Relaxed structures: P-4m2 InGaAs2(100) [zincblende (110)] on F-43m InAs(110)

1 cell of InGaAs2(100) on 1 of InAs(110), with [010] along [1-10]; the film is strained by +4.3% and +2.7% in the plane and −1.8% along its normal. The learned potential PET-MAD placed the film on the substrate, for up to three pairs of terminations. DFT then relaxed up to 6 Å on each side of the interface, with the rest of the substrate held and the rest of the film rigid, and the same atoms of each slab alone.

The interface (23 As, 6 Ga and 17 In atoms), relaxed in r2SCAN+rVV10:
46
Lattice="4.3047 0 0 0 6.0877 0 0 0 60.48" pbc="T T F"
As 2.158 1.722 7.13
In 0.003 0.433 7.862
In 2.162 3.034 9.441
As 0.009 4.554 9.564
In 0.003 0.021 11.716
As 2.156 1.553 11.657
In 2.152 3.044 13.833
As 0 4.566 13.833
In 0 0 15.985
As 2.152 1.522 15.985
In 2.152 3.044 18.138
As 0 4.566 18.138
In 0 0 20.29
As 2.152 1.522 20.29
In 2.152 3.044 22.442
As 0 4.566 22.442
In 0.001 0.013 24.574
As 2.154 1.528 24.6
As 0.003 4.572 26.709
In 2.155 3.048 26.757
As 2.158 1.533 28.93
In 0.004 6.071 28.867
Ga 2.156 2.991 30.919
As 0.005 4.355 30.873
As 2.157 1.545 32.934
In 0.004 6.046 32.903
Ga 2.156 2.993 34.947
As 0.005 4.36 34.937
As 2.156 1.545 36.967
In 0.003 6.046 36.965
Ga 2.155 2.989 38.995
As 0.004 4.363 38.993
As 2.156 1.545 41.023
In 0.003 6.046 41.022
As 0.004 4.363 43.05
Ga 2.155 2.989 43.052
As 2.156 1.545 45.08
In 0.003 6.046 45.078
Ga 2.155 2.989 47.108
As 0.004 4.363 47.107
As 2.159 1.578 49.144
In 0.006 6.057 49.121
Ga 2.163 2.992 51.219
As 0.01 4.353 51.192
In 0.006 0.382 52.726
As 2.16 1.742 53.35

The strained slab of P-4m2 InGaAs2(100) [zincblende (110)] alone (12 As, 6 Ga and 6 In atoms), relaxed in r2SCAN+rVV10:
24
Lattice="4.3047 0 0 0 6.0877 0 0 0 35.84" pbc="T T F"
As 0.007 4.468 6.557
Ga 2.159 3.398 7.31
In 0.007 6.023 8.724
As 2.159 1.515 8.883
As 0.005 4.382 10.838
Ga 2.158 3.002 10.899
As 2.156 1.545 12.901
In 0.003 6.046 12.9
Ga 2.155 2.989 14.93
As 0.004 4.363 14.928
As 2.156 1.545 16.957
In 0.003 6.046 16.956
Ga 2.155 2.989 18.986
As 0.004 4.363 18.984
As 2.156 1.545 21.014
In 0.003 6.046 21.013
Ga 2.155 2.989 23.043
As 0.004 4.363 23.041
As 2.159 1.578 25.079
In 0.006 6.057 25.056
As 0.01 4.353 27.126
Ga 2.163 2.992 27.154
In 0.006 0.382 28.66
As 2.16 1.742 29.285

The interface (23 As, 6 Ga and 17 In atoms), relaxed in r2SCAN+rVV10:
46
Lattice="4.3047 0 0 0 6.0877 0 0 0 60.48" pbc="T T F"
As 2.158 1.722 7.019
In 0.003 0.433 7.752
In 2.162 3.034 9.331
As 0.009 4.554 9.453
As 2.156 1.553 11.546
In 0.003 0.021 11.605
In 2.152 3.044 13.723
As 0 4.566 13.723
In 0 0 15.875
As 2.152 1.522 15.875
In 2.152 3.044 18.027
As 0 4.566 18.027
In 0 0 20.18
As 2.152 1.522 20.18
In 2.152 3.044 22.332
As 0 4.566 22.332
As 2.15 1.513 24.468
In 4.301 6.083 24.482
In 2.144 3.045 26.6
As 4.297 4.559 26.633
As 2.143 1.517 28.736
In 4.295 6.081 28.789
In 2.144 3.017 30.891
As 4.298 4.564 30.961
As 2.146 1.302 32.904
Ga 4.297 6.024 32.947
In 2.14 2.987 34.939
As 4.293 4.574 34.962
As 2.135 1.305 36.974
Ga 4.286 6.018 36.976
In 2.133 2.988 39.003
As 4.286 4.574 39.004
As 2.135 1.305 41.031
Ga 4.286 6.018 41.033
In 2.133 2.988 43.059
As 4.286 4.574 43.06
As 2.135 1.305 45.087
Ga 4.286 6.018 45.089
In 2.133 2.988 47.116
As 4.286 4.574 47.117
Ga 4.289 6.032 49.122
As 2.138 1.329 49.173
As 4.294 4.553 51.134
In 2.143 2.966 51.294
Ga 4.289 0.324 52.723
As 2.14 1.409 53.461

The strained slab of P-4m2 InGaAs2(100) [zincblende (110)] alone (12 As, 6 Ga and 6 In atoms), relaxed in r2SCAN+rVV10:
24
Lattice="4.3047 0 0 0 6.0877 0 0 0 35.84" pbc="T T F"
As 4.289 4.765 6.568
In 2.136 3.409 7.182
As 2.136 1.29 8.703
Ga 4.289 6.006 8.695
In 2.135 2.991 10.773
As 4.288 4.598 10.77
As 2.135 1.305 12.799
Ga 4.286 6.018 12.801
In 2.133 2.988 14.828
As 4.286 4.574 14.829
As 2.135 1.305 16.856
Ga 4.286 6.018 16.858
In 2.133 2.988 18.884
As 4.286 4.574 18.886
As 2.135 1.305 20.912
Ga 4.286 6.018 20.914
In 2.133 2.988 22.941
As 4.286 4.574 22.942
Ga 4.289 6.032 24.947
As 2.138 1.329 24.998
As 4.294 4.553 26.959
In 2.143 2.966 27.119
Ga 4.289 0.324 28.548
As 2.14 1.409 29.286
